Relaxed structures from a DFT study of interstitial W inside the layer in free-standing monolayer 2H-WSe2

They can include metastable forms and reference structures, such as a clean host or a free molecule. Learned potentials proposed many of the starting structures, and made any amorphous part.

A slab (Se72W37, charge -1, net moment 1 μB), relaxed in HSE06:
109
Lattice="19.7233 0 0 -9.8616 17.0809 0 0 0 19" pbc="T T F"
Se -4.744 16.026 7.741
Se 4.745 16.025 7.741
Se 6.57 1.889 7.843
Se 9.862 1.896 7.834
Se 13.154 1.889 7.842
Se 0.001 2.229 7.785
Se 4.926 4.742 7.842
Se 8.217 4.737 7.844
Se 11.507 4.737 7.843
Se 14.798 4.742 7.84
Se -1.663 4.976 7.761
Se 1.665 4.976 7.763
Se 6.581 7.586 7.837
Se 9.862 7.58 7.835
Se 13.143 7.586 7.836
Se -3.315 7.661 7.832
Se 0.001 7.702 7.827
Se 3.316 7.661 7.834
Se -4.931 10.443 7.826
Se 4.932 10.442 7.827
Se 8.213 10.42 7.84
Se 11.511 10.421 7.839
Se -1.638 10.459 7.826
Se 1.639 10.459 7.826
Se -3.237 13.238 7.824
Se 3.239 13.238 7.825
Se 9.862 13.244 7.832
Se -6.531 13.255 7.843
Se 0.001 13.276 7.825
Se 6.532 13.255 7.844
Se -8.096 16.038 7.815
Se 8.097 16.038 7.815
Se -1.603 16.114 7.834
Se 1.604 16.114 7.835
Se 3.23 1.829 7.933
Se 16.494 1.829 7.932
W 1.236 0.698 9.501
W 18.486 0.7 9.501
W 4.937 2.843 9.501
W 8.22 2.834 9.5
W 11.504 2.835 9.5
W 14.787 2.843 9.5
W -1.65 3.241 9.5
W 1.65 3.239 9.501
W 6.57 5.691 9.501
W 9.862 5.688 9.5
W 13.154 5.691 9.499
W -3.307 5.782 9.499
W 0 5.843 9.5
W 3.308 5.781 9.501
W 8.221 8.524 9.5
W 11.503 8.524 9.499
W -1.653 8.595 9.499
W 1.654 8.595 9.5
W 4.952 8.568 9.5
W 14.772 8.569 9.499
W -6.553 11.368 9.499
W -3.275 11.369 9.499
W 0.001 11.397 9.5
W 3.276 11.369 9.5
W 6.554 11.368 9.5
W 9.862 11.363 9.499
W 8.213 14.137 9.5
W 11.511 14.136 9.499
W -4.831 14.197 9.499
W -1.621 14.209 9.5
W 1.622 14.209 9.5
W 4.832 14.197 9.5
W -6.265 16.796 9.5
W 6.265 16.795 9.5
W -3.235 17.046 9.5
W 3.236 17.046 9.5
W 0 17.078 9.5
Se 3.23 1.828 11.069
Se 16.493 1.829 11.068
Se 6.57 1.888 11.158
Se 9.862 1.896 11.166
Se 13.154 1.889 11.158
Se -0.001 2.23 11.216
Se 4.926 4.742 11.16
Se 8.217 4.737 11.157
Se 11.508 4.738 11.156
Se 14.798 4.743 11.158
Se -1.664 4.977 11.238
Se 1.664 4.976 11.239
Se 6.582 7.586 11.163
Se 9.862 7.581 11.163
Se 13.143 7.586 11.162
Se -3.315 7.662 11.165
Se 0 7.703 11.173
Se 3.316 7.661 11.167
Se -4.931 10.443 11.171
Se 4.932 10.443 11.173
Se 8.214 10.421 11.159
Se 11.511 10.421 11.158
Se -1.638 10.459 11.173
Se 1.639 10.459 11.173
Se -3.238 13.238 11.174
Se 3.239 13.238 11.175
Se 9.862 13.243 11.167
Se -6.531 13.254 11.155
Se 0 13.275 11.175
Se 6.532 13.255 11.155
Se -8.095 16.036 11.186
Se 8.096 16.037 11.185
Se -1.603 16.113 11.165
Se 1.604 16.114 11.165
Se -4.745 16.025 11.258
Se 4.745 16.025 11.259

A slab (Se72W37, charge -2), relaxed in r2SCAN+rVV10:
109
Lattice="19.7951 0 0 -9.8975 17.143 0 0 0 19" pbc="T T F"
Se -1.675 5.015 7.721
Se 1.678 5.015 7.721
Se -4.76 16.085 7.725
Se 4.763 16.085 7.725
Se 6.579 1.898 7.836
Se 9.899 1.914 7.835
Se 13.219 1.898 7.837
Se 0.002 2.186 7.806
Se 8.238 4.756 7.841
Se 11.56 4.756 7.841
Se 6.601 7.613 7.832
Se 9.899 7.607 7.835
Se 13.197 7.613 7.832
Se -3.314 7.712 7.821
Se 3.317 7.712 7.821
Se -4.943 10.483 7.828
Se -1.637 10.52 7.809
Se 1.64 10.52 7.809
Se 4.945 10.483 7.828
Se 8.241 10.459 7.839
Se 11.557 10.459 7.839
Se -6.539 13.296 7.82
Se -3.25 13.296 7.827
Se 0.001 13.337 7.82
Se 3.252 13.296 7.827
Se 6.541 13.296 7.82
Se 9.899 13.297 7.842
Se -1.61 16.181 7.831
Se 1.613 16.181 7.831
Se 3.208 1.836 7.915
Se 16.59 1.836 7.915
Se 4.918 4.763 7.851
Se 14.88 4.762 7.851
Se 0.001 7.734 7.855
Se -8.147 16.091 7.859
Se 8.15 16.091 7.859
W 9.899 0.006 9.5
W 1.319 0.784 9.5
W 18.479 0.784 9.5
W 4.928 2.837 9.5
W 8.24 2.848 9.5
W 11.558 2.848 9.5
W 14.87 2.836 9.5
W -1.649 3.318 9.5
W 1.652 3.319 9.5
W 6.586 5.717 9.5
W 9.899 5.705 9.5
W 13.212 5.717 9.5
W -3.272 5.842 9.5
W 0.002 5.816 9.5
W 3.275 5.842 9.5
W -4.962 8.597 9.5
W 4.965 8.597 9.5
W 8.246 8.555 9.5
W 11.552 8.555 9.5
W -1.674 8.669 9.5
W 1.677 8.669 9.5
W -6.568 11.419 9.5
W -3.274 11.415 9.5
W 3.276 11.416 9.5
W 6.571 11.419 9.5
W 9.899 11.404 9.5
W 0.001 11.451 9.5
W 8.198 14.162 9.5
W 11.599 14.163 9.5
W -4.862 14.255 9.5
W -1.624 14.272 9.5
W 1.626 14.272 9.5
W 4.864 14.255 9.5
W -6.267 16.856 9.5
W 6.27 16.856 9.5
W -3.257 17.102 9.5
W 3.26 17.102 9.5
Se 3.208 1.836 11.085
Se 16.59 1.836 11.085
Se 4.918 4.763 11.149
Se 14.88 4.762 11.149
Se 0.001 7.734 11.145
Se -8.147 16.091 11.141
Se 8.15 16.091 11.141
Se 6.579 1.898 11.163
Se 9.899 1.914 11.165
Se 13.219 1.898 11.163
Se 0.002 2.186 11.194
Se 8.238 4.756 11.159
Se 11.56 4.756 11.159
Se 6.601 7.613 11.168
Se 9.899 7.607 11.164
Se 13.197 7.613 11.168
Se -3.314 7.712 11.179
Se 3.317 7.712 11.179
Se -4.943 10.483 11.172
Se -1.637 10.52 11.191
Se 1.64 10.52 11.191
Se 4.945 10.483 11.172
Se 8.241 10.459 11.16
Se 11.557 10.459 11.16
Se -6.539 13.296 11.179
Se -3.25 13.296 11.173
Se 0.001 13.337 11.18
Se 3.252 13.296 11.173
Se 6.541 13.296 11.179
Se 9.899 13.297 11.158
Se -1.61 16.181 11.169
Se 1.613 16.181 11.169
Se -1.675 5.015 11.279
Se 1.678 5.015 11.279
Se -4.76 16.085 11.275
Se 4.763 16.085 11.275

A slab (Se72W37, charge -2, net moment 2 μB), relaxed in r2SCAN+rVV10:
109
Lattice="19.7951 0 0 -9.8975 17.143 0 0 0 19" pbc="T T F"
Se -8.007 15.823 7.443
Se -0.106 2.495 7.48
Se 3.157 1.871 7.737
Se 4.936 4.767 7.733
Se 1.649 4.992 7.739
Se -4.831 16.103 7.676
Se 6.592 1.886 7.757
Se 9.939 1.897 7.829
Se 8.272 4.742 7.795
Se 6.611 7.611 7.774
Se 9.925 7.586 7.829
Se -0.028 7.733 7.815
Se 3.301 7.708 7.762
Se 8.255 10.439 7.81
Se -1.659 10.513 7.841
Se 1.639 10.535 7.802
Se 4.949 10.505 7.777
Se -6.551 13.214 7.801
Se 9.848 13.25 7.826
Se -3.273 13.303 7.819
Se 0.01 13.355 7.82
Se 3.308 13.36 7.839
Se -1.615 16.183 7.808
Se 13.275 1.9 7.92
Se 11.59 4.734 7.875
Se 14.873 4.723 7.926
Se -1.715 4.958 7.851
Se 13.219 7.584 7.887
Se -3.325 7.674 7.883
Se 11.568 10.424 7.853
Se -4.947 10.458 7.865
Se 6.6 13.357 7.85
Se 1.683 16.204 7.856
Se 4.981 16.183 7.876
Se 16.598 1.839 8.065
Se 8.475 16.293 8.197
W 0.826 0.573 8.598
W -6.507 16.957 9.286
W 4.901 2.844 9.375
W 8.237 2.834 9.449
W 1.545 3.141 9.398
W 6.584 5.694 9.423
W 3.329 5.806 9.415
W 4.961 8.596 9.431
W 11.547 14.144 9.412
W -4.929 14.278 9.445
W -3.314 17.117 9.43
W 9.898 0 9.494
W 11.562 2.833 9.538
W 9.899 5.687 9.494
W 0.002 5.867 9.492
W 8.248 8.533 9.466
W 11.55 8.533 9.523
W -1.653 8.642 9.523
W 1.655 8.642 9.462
W -6.584 11.401 9.528
W -3.3 11.436 9.517
W 3.301 11.436 9.471
W 6.586 11.4 9.463
W 9.898 11.365 9.496
W 0 11.466 9.493
W -1.643 14.288 9.484
W 1.644 14.288 9.504
W 4.929 14.277 9.545
W 14.898 2.843 9.611
W -1.535 3.134 9.584
W 13.214 5.692 9.564
W -3.325 5.804 9.57
W -4.958 8.595 9.556
W 8.248 14.142 9.584
W 3.314 17.117 9.558
W 6.504 16.955 9.705
W 18.966 0.563 10.398
Se -8.476 16.294 10.801
Se 3.202 1.844 10.923
Se 6.523 1.901 11.067
Se 4.925 4.725 11.06
Se 8.208 4.734 11.112
Se 1.719 4.961 11.134
Se 6.579 7.584 11.101
Se 3.328 7.675 11.103
Se 8.229 10.422 11.138
Se 1.66 10.512 11.146
Se 4.948 10.457 11.124
Se -6.598 13.357 11.143
Se -3.307 13.36 11.15
Se -4.981 16.186 11.114
Se -1.682 16.204 11.131
Se 9.859 1.898 11.158
Se 13.207 1.886 11.23
Se 11.527 4.742 11.192
Se -1.643 4.985 11.242
Se 9.873 7.585 11.159
Se 13.188 7.61 11.213
Se -3.297 7.705 11.223
Se 0.03 7.732 11.17
Se 11.543 10.438 11.18
Se -4.946 10.503 11.212
Se -1.638 10.534 11.185
Se 6.55 13.211 11.191
Se 9.948 13.248 11.169
Se 3.272 13.301 11.17
Se -0.01 13.355 11.167
Se 1.614 16.183 11.18
Se 16.646 1.871 11.252
Se 14.864 4.765 11.253
Se 4.827 16.102 11.315
Se 0.117 2.493 11.499
Se 7.998 15.818 11.557

A slab (Se72W37, charge -2, net moment 2 μB), relaxed in HSE06:
109
Lattice="19.7233 0 0 -9.8616 17.0809 0 0 0 19" pbc="T T F"
Se -1.649 5.035 7.738
Se 1.652 5.035 7.738
Se -4.745 16.003 7.73
Se 4.749 16.002 7.73
Se 6.556 1.863 7.845
Se 9.864 1.889 7.838
Se 13.171 1.863 7.845
Se 0.002 2.233 7.825
Se 8.206 4.72 7.847
Se 11.521 4.72 7.847
Se 6.578 7.574 7.837
Se 9.863 7.56 7.84
Se 13.149 7.574 7.838
Se -3.313 7.695 7.825
Se 0.002 7.745 7.834
Se 3.316 7.695 7.825
Se -4.933 10.446 7.828
Se 4.937 10.446 7.828
Se 8.214 10.404 7.842
Se 11.513 10.404 7.842
Se -1.638 10.481 7.821
Se 1.641 10.481 7.821
Se -6.532 13.245 7.834
Se -3.238 13.239 7.828
Se 3.242 13.239 7.829
Se 6.536 13.245 7.834
Se 9.863 13.22 7.83
Se 0.002 13.279 7.821
Se -1.6 16.105 7.832
Se 1.604 16.105 7.832
Se 3.176 1.818 7.923
Se 16.55 1.818 7.923
Se 4.892 4.737 7.861
Se 14.834 4.737 7.861
Se -8.126 16.036 7.876
Se 8.13 16.036 7.876
W 1.318 0.802 9.5
W 18.408 0.802 9.5
W 4.918 2.811 9.5
W 8.211 2.816 9.5
W 11.516 2.816 9.5
W 14.809 2.812 9.5
W -1.637 3.339 9.5
W 1.64 3.339 9.5
W 6.56 5.683 9.5
W 9.863 5.665 9.5
W 13.167 5.683 9.5
W -3.255 5.833 9.5
W 3.258 5.834 9.5
W 0.002 5.876 9.5
W 8.219 8.509 9.5
W 11.508 8.509 9.5
W -4.952 8.574 9.5
W -1.663 8.631 9.5
W 1.667 8.631 9.5
W 4.955 8.573 9.5
W 9.864 11.344 9.5
W -6.554 11.366 9.5
W -3.275 11.373 9.5
W 0.002 11.41 9.5
W 3.278 11.373 9.5
W 6.558 11.366 9.5
W 8.209 14.098 9.5
W 11.518 14.098 9.5
W -4.843 14.188 9.5
W -1.614 14.208 9.5
W 1.617 14.208 9.5
W 4.847 14.188 9.5
W -6.238 16.788 9.5
W 6.241 16.787 9.5
W -3.244 17.001 9.5
W 3.249 17.001 9.5
W 0.002 17.07 9.5
Se 3.177 1.818 11.077
Se 16.551 1.818 11.077
Se 4.892 4.737 11.138
Se 14.834 4.737 11.139
Se -8.126 16.036 11.125
Se 8.13 16.036 11.124
Se 6.557 1.863 11.155
Se 9.864 1.889 11.162
Se 13.171 1.863 11.155
Se 0.002 2.233 11.175
Se 8.206 4.72 11.153
Se 11.521 4.72 11.153
Se 6.578 7.574 11.162
Se 9.863 7.56 11.16
Se 13.149 7.574 11.162
Se -3.313 7.695 11.175
Se 0.002 7.745 11.166
Se 3.316 7.695 11.175
Se -4.933 10.446 11.172
Se 4.937 10.446 11.172
Se 8.214 10.404 11.157
Se 11.513 10.404 11.158
Se -1.638 10.481 11.179
Se 1.641 10.481 11.179
Se -6.532 13.245 11.166
Se -3.238 13.239 11.171
Se 3.242 13.239 11.171
Se 6.536 13.245 11.166
Se 9.864 13.22 11.169
Se 0.002 13.279 11.179
Se -1.6 16.105 11.167
Se 1.604 16.105 11.167
Se -1.649 5.036 11.262
Se 1.652 5.035 11.262
Se -4.745 16.002 11.27
Se 4.749 16.002 11.27

A slab (Se72W37), relaxed in r2SCAN+rVV10:
109
Lattice="19.7951 0 0 -9.8975 17.143 0 0 0 19" pbc="T T F"
Se -8.169 16.131 6.724
Se 4.871 16.131 6.725
Se 8.249 16.241 6.73
Se 0.003 1.948 6.781
Se 3.306 1.922 6.814
Se 6.604 1.917 6.829
Se 9.893 1.916 6.83
Se 13.192 1.922 6.814
Se 16.494 1.947 6.781
Se -6.59 13.308 6.826
Se -3.293 13.311 6.83
Se -0.006 13.311 6.83
Se 3.291 13.308 6.826
Se -4.92 16.178 6.808
Se -1.649 16.183 6.821
Se 1.622 16.178 6.808
Se -1.649 4.761 6.861
Se 1.661 4.756 6.861
Se 4.954 4.782 6.853
Se 8.249 4.785 6.853
Se 11.543 4.782 6.853
Se 14.836 4.756 6.861
Se -3.303 7.605 6.867
Se 0.005 7.605 6.867
Se 3.309 7.626 6.868
Se 6.604 7.643 6.87
Se 9.893 7.642 6.87
Se 13.188 7.626 6.868
Se -4.951 10.46 6.856
Se -1.649 10.454 6.854
Se 1.652 10.46 6.856
Se 4.967 10.495 6.864
Se 8.249 10.505 6.869
Se 11.53 10.495 6.864
Se 6.649 13.384 6.864
Se 9.848 13.384 6.864
W 0.081 0 8.357
W 16.417 0 8.357
W -6.585 17.138 8.447
W 3.287 17.138 8.447
W 6.605 -0.001 8.484
W 9.892 -0.001 8.484
W 1.645 2.819 8.491
W 14.852 2.819 8.491
W 18.146 2.834 8.5
W 4.952 2.861 8.497
W 8.249 2.866 8.501
W 11.545 2.86 8.497
W 0.003 5.695 8.529
W 3.305 5.714 8.528
W 6.601 5.727 8.525
W 9.896 5.727 8.525
W 13.192 5.714 8.527
W 16.494 5.695 8.529
W -1.649 8.556 8.529
W 1.652 8.564 8.53
W 4.955 8.591 8.534
W 8.249 8.599 8.537
W 11.543 8.591 8.534
W 14.845 8.564 8.53
W -6.597 11.429 8.515
W -3.298 11.419 8.512
W -0.001 11.418 8.512
W 3.299 11.429 8.515
W 6.611 11.473 8.525
W 9.886 11.473 8.525
W -8.239 14.293 8.472
W -4.941 14.278 8.483
W -1.649 14.278 8.492
W 1.643 14.278 8.483
W 4.941 14.292 8.472
W 8.248 14.482 8.531
Se 3.308 1.876 10.144
Se 13.189 1.876 10.144
Se -8.239 16.19 10.105
Se -4.953 16.19 10.136
Se 1.654 16.19 10.137
Se 4.941 16.19 10.104
Se -0.042 1.843 10.214
Se 16.54 1.843 10.213
Se 6.6 1.899 10.157
Se 9.897 1.899 10.157
Se -1.649 4.737 10.183
Se 1.655 4.722 10.177
Se 14.842 4.722 10.177
Se 4.955 4.753 10.182
Se 8.249 4.762 10.182
Se 11.543 4.753 10.182
Se -3.301 7.604 10.194
Se 0.003 7.604 10.194
Se 3.306 7.622 10.195
Se 6.602 7.634 10.197
Se 9.896 7.634 10.197
Se 13.191 7.621 10.195
Se -4.949 10.479 10.185
Se -1.649 10.472 10.182
Se 1.65 10.479 10.185
Se 4.96 10.513 10.19
Se 8.248 10.522 10.198
Se 11.537 10.513 10.19
Se -6.599 13.348 10.155
Se -3.299 13.336 10.162
Se 0 13.336 10.162
Se 3.301 13.348 10.155
Se 6.625 13.438 10.164
Se 9.872 13.438 10.164
Se -1.649 16.188 10.152
W 8.249 16.918 10.273
Se 8.245 15.822 12.276

A slab (Se72W37), relaxed in HSE06:
109
Lattice="19.7233 0 0 -9.8616 17.0809 0 0 0 19" pbc="T T F"
Se -8.142 16.072 6.721
Se 4.855 16.072 6.721
Se 8.218 16.181 6.733
Se 0.004 1.941 6.775
Se 3.293 1.915 6.807
Se 6.58 1.909 6.82
Se 9.857 1.909 6.82
Se 13.144 1.915 6.807
Se 16.433 1.94 6.776
Se 4.936 4.765 6.844
Se 8.218 4.768 6.844
Se 11.501 4.765 6.844
Se -4.933 10.421 6.848
Se -1.643 10.414 6.846
Se 1.647 10.421 6.848
Se -6.567 13.259 6.818
Se -3.281 13.261 6.821
Se -0.006 13.261 6.821
Se 3.28 13.259 6.818
Se -4.903 16.118 6.798
Se -1.644 16.123 6.811
Se 1.616 16.118 6.798
Se -1.643 4.741 6.856
Se 1.655 4.737 6.855
Se 14.782 4.737 6.855
Se -3.291 7.576 6.86
Se 0.004 7.576 6.86
Se 3.297 7.598 6.862
Se 6.58 7.615 6.863
Se 9.857 7.614 6.863
Se 13.14 7.598 6.861
Se 4.95 10.458 6.858
Se 8.218 10.466 6.863
Se 11.486 10.457 6.858
Se 6.627 13.336 6.86
Se 9.81 13.336 6.861
W 0.081 0.003 8.353
W 16.356 0.002 8.353
W -6.558 17.076 8.436
W 3.271 17.076 8.436
W 6.581 -0.002 8.471
W 1.64 2.808 8.482
W 4.934 2.85 8.485
W 11.503 2.85 8.485
W 14.797 2.807 8.482
W 18.08 2.821 8.492
W 8.218 2.855 8.488
W 0.003 5.674 8.519
W 3.294 5.693 8.517
W 6.577 5.705 8.513
W 9.86 5.705 8.513
W 13.143 5.692 8.517
W 16.434 5.673 8.519
W -1.643 8.524 8.518
W 1.646 8.532 8.519
W 14.791 8.532 8.519
W 4.937 8.558 8.523
W 8.218 8.566 8.527
W 11.5 8.558 8.523
W -6.573 11.387 8.504
W -3.286 11.376 8.5
W -0.001 11.376 8.5
W 3.286 11.387 8.505
W 6.589 11.431 8.518
W 9.848 11.43 8.517
W -8.208 14.24 8.463
W -4.923 14.226 8.471
W -1.644 14.226 8.479
W 1.636 14.226 8.471
W 4.921 14.239 8.463
W 8.218 14.425 8.525
W -0.006 17.079 8.471
Se 3.299 1.867 10.131
Se 6.577 1.891 10.141
Se 9.86 1.891 10.141
Se 13.138 1.867 10.131
Se -6.573 13.299 10.141
Se -3.287 13.287 10.146
Se -0.001 13.287 10.146
Se 3.286 13.299 10.141
Se -8.204 16.132 10.091
Se -4.933 16.131 10.121
Se -1.644 16.129 10.135
Se 1.646 16.131 10.121
Se 4.917 16.131 10.091
Se -0.04 1.838 10.202
Se 16.477 1.838 10.202
Se -1.643 4.719 10.17
Se 1.65 4.705 10.163
Se 4.937 4.735 10.168
Se 8.219 4.743 10.167
Se 11.5 4.735 10.167
Se 14.787 4.705 10.163
Se -3.289 7.576 10.18
Se 0.003 7.576 10.18
Se 3.294 7.593 10.181
Se 6.577 7.604 10.183
Se 9.86 7.604 10.183
Se 13.143 7.593 10.181
Se -4.93 10.441 10.17
Se -1.644 10.433 10.167
Se 1.643 10.441 10.17
Se 4.941 10.474 10.176
Se 8.218 10.481 10.186
Se 11.496 10.474 10.176
Se 6.598 13.388 10.154
Se 9.839 13.388 10.153
W 8.219 16.854 10.275
Se 8.218 15.775 12.279

A slab (Se72W37, charge +1, net moment 1 μB), relaxed in HSE06:
109
Lattice="19.7233 0 0 -9.8616 17.0809 0 0 0 19" pbc="T T F"
Se 0.004 2.159 7.697
Se -6.343 13.152 7.697
Se 6.351 13.151 7.697
Se 3.296 1.93 7.842
Se 6.584 1.899 7.842
Se 9.866 1.901 7.835
Se 13.148 1.899 7.843
Se 16.436 1.931 7.842
Se 8.227 4.739 7.834
Se 11.505 4.739 7.834
Se -1.66 4.821 7.833
Se 1.669 4.821 7.833
Se 4.946 4.753 7.833
Se 14.786 4.753 7.833
Se -3.273 7.595 7.825
Se 0.004 7.611 7.828
Se 3.282 7.595 7.825
Se 6.574 7.574 7.832
Se 9.866 7.583 7.842
Se 13.157 7.574 7.833
Se -4.869 10.379 7.833
Se -1.621 10.425 7.828
Se 1.629 10.425 7.828
Se 4.877 10.378 7.833
Se 8.194 10.414 7.842
Se 11.537 10.414 7.842
Se -3.205 13.262 7.833
Se 0.004 13.272 7.825
Se 3.213 13.262 7.833
Se -4.894 16.117 7.842
Se -1.625 16.133 7.833
Se 1.633 16.133 7.833
Se 4.902 16.116 7.842
Se 9.865 13.239 7.868
Se -8.176 16.153 7.869
Se 8.184 16.152 7.868
W 3.357 0.036 9.5
W 9.866 0.006 9.5
W 16.375 0.036 9.5
W 0.004 0.538 9.5
W 8.228 2.847 9.5
W 11.504 2.847 9.5
W -1.626 2.939 9.5
W 1.635 2.939 9.5
W 4.939 2.866 9.5
W 14.793 2.866 9.5
W -3.303 5.725 9.5
W 0.004 5.738 9.5
W 3.312 5.725 9.5
W 6.586 5.687 9.5
W 9.866 5.685 9.5
W 13.146 5.687 9.5
W -4.908 8.504 9.5
W -1.634 8.541 9.5
W 1.643 8.541 9.5
W 4.916 8.504 9.5
W 8.206 8.523 9.5
W 11.526 8.523 9.5
W -6.482 11.349 9.5
W 6.491 11.348 9.5
W 9.866 11.309 9.5
W -3.243 11.361 9.5
W 0.004 11.379 9.5
W 3.251 11.361 9.5
W -7.746 13.961 9.5
W 7.754 13.961 9.5
W -4.852 14.174 9.5
W -1.6 14.232 9.5
W 1.608 14.232 9.5
W 4.86 14.173 9.5
W 9.866 15.18 9.5
W -3.262 17.071 9.5
W 3.271 17.071 9.5
Se 9.866 13.239 11.131
Se -8.176 16.152 11.132
Se 8.184 16.151 11.132
Se 3.296 1.93 11.158
Se 6.584 1.899 11.158
Se 9.866 1.901 11.166
Se 13.148 1.898 11.158
Se 16.436 1.93 11.158
Se 8.227 4.74 11.166
Se 11.505 4.74 11.166
Se -1.66 4.821 11.167
Se 1.669 4.821 11.167
Se 4.946 4.753 11.167
Se 14.786 4.753 11.168
Se -3.274 7.595 11.176
Se 0.004 7.611 11.173
Se 3.282 7.595 11.175
Se 6.575 7.574 11.167
Se 9.866 7.583 11.158
Se 13.157 7.574 11.167
Se -4.869 10.379 11.167
Se -1.621 10.425 11.173
Se 1.629 10.425 11.173
Se 4.878 10.378 11.167
Se 8.194 10.414 11.158
Se 11.537 10.414 11.158
Se -3.205 13.262 11.167
Se 0.004 13.272 11.176
Se 3.213 13.262 11.167
Se -4.894 16.117 11.158
Se -1.625 16.133 11.168
Se 1.633 16.133 11.168
Se 4.903 16.116 11.158
Se 0.004 2.158 11.303
Se -6.343 13.151 11.303
Se 6.351 13.151 11.303

A slab (Se72W37, charge -2), relaxed in HSE06:
109
Lattice="19.7233 0 0 -9.8616 17.0809 0 0 0 19" pbc="T T F"
Se -1.668 5.013 7.731
Se 1.669 5.013 7.731
Se -4.736 16.02 7.733
Se 4.738 16.02 7.733
Se 6.554 1.891 7.841
Se 9.862 1.906 7.839
Se 13.17 1.891 7.841
Se 0.001 2.195 7.822
Se 8.207 4.738 7.845
Se 11.518 4.738 7.845
Se 6.576 7.584 7.836
Se 9.862 7.577 7.839
Se 13.149 7.585 7.836
Se -3.304 7.693 7.823
Se 3.305 7.692 7.823
Se -4.925 10.446 7.831
Se 4.926 10.446 7.83
Se 8.209 10.417 7.843
Se 11.516 10.417 7.843
Se -1.633 10.484 7.815
Se 1.634 10.484 7.814
Se -6.516 13.246 7.826
Se -3.235 13.246 7.829
Se 3.236 13.246 7.828
Se 6.517 13.246 7.826
Se 9.862 13.238 7.843
Se 0 13.289 7.823
Se -1.603 16.122 7.833
Se 1.604 16.122 7.833
Se 3.193 1.822 7.921
Se 16.532 1.822 7.921
Se 4.898 4.746 7.856
Se 14.827 4.746 7.856
Se 0 7.718 7.852
Se -8.114 16.027 7.871
Se 8.115 16.027 7.871
W 9.862 0.004 9.5
W 1.317 0.788 9.5
W 18.408 0.788 9.5
W 4.907 2.824 9.5
W 8.209 2.837 9.5
W 11.515 2.837 9.5
W 14.818 2.824 9.5
W -1.653 3.313 9.5
W 1.655 3.313 9.5
W 6.56 5.695 9.5
W 9.862 5.683 9.5
W 13.164 5.695 9.5
W -3.263 5.833 9.5
W 0.001 5.819 9.5
W 3.264 5.832 9.5
W 8.216 8.521 9.5
W 11.509 8.521 9.5
W -4.945 8.57 9.5
W -1.667 8.639 9.5
W 1.668 8.639 9.5
W 4.947 8.57 9.5
W -6.543 11.374 9.5
W -3.264 11.376 9.5
W 0.001 11.412 9.5
W 3.265 11.376 9.5
W 6.545 11.374 9.5
W 9.862 11.355 9.5
W 8.173 14.102 9.5
W 11.551 14.102 9.5
W -4.839 14.196 9.5
W -1.617 14.22 9.5
W 1.618 14.22 9.5
W 4.84 14.196 9.5
W -6.241 16.796 9.5
W 6.242 16.796 9.5
W -3.239 17.039 9.5
W 3.24 17.039 9.5
Se 3.193 1.822 11.079
Se 16.532 1.822 11.079
Se 4.897 4.746 11.144
Se 14.827 4.746 11.144
Se 0.001 7.718 11.148
Se -8.114 16.027 11.128
Se 8.115 16.027 11.128
Se 6.554 1.891 11.159
Se 9.862 1.906 11.161
Se 13.17 1.891 11.159
Se 0.001 2.195 11.178
Se 8.207 4.738 11.155
Se 11.518 4.738 11.155
Se 6.576 7.585 11.164
Se 9.862 7.577 11.161
Se 13.149 7.584 11.164
Se -3.304 7.693 11.177
Se 3.305 7.693 11.176
Se -4.925 10.446 11.17
Se 4.926 10.446 11.169
Se 8.209 10.417 11.156
Se 11.515 10.417 11.157
Se -1.633 10.484 11.186
Se 1.634 10.484 11.185
Se -6.516 13.246 11.174
Se -3.235 13.246 11.171
Se 3.237 13.247 11.171
Se 6.517 13.246 11.173
Se 9.862 13.238 11.157
Se 0.001 13.289 11.177
Se -1.603 16.122 11.167
Se 1.604 16.122 11.167
Se -1.668 5.013 11.269
Se 1.669 5.013 11.269
Se -4.736 16.02 11.267
Se 4.738 16.02 11.267
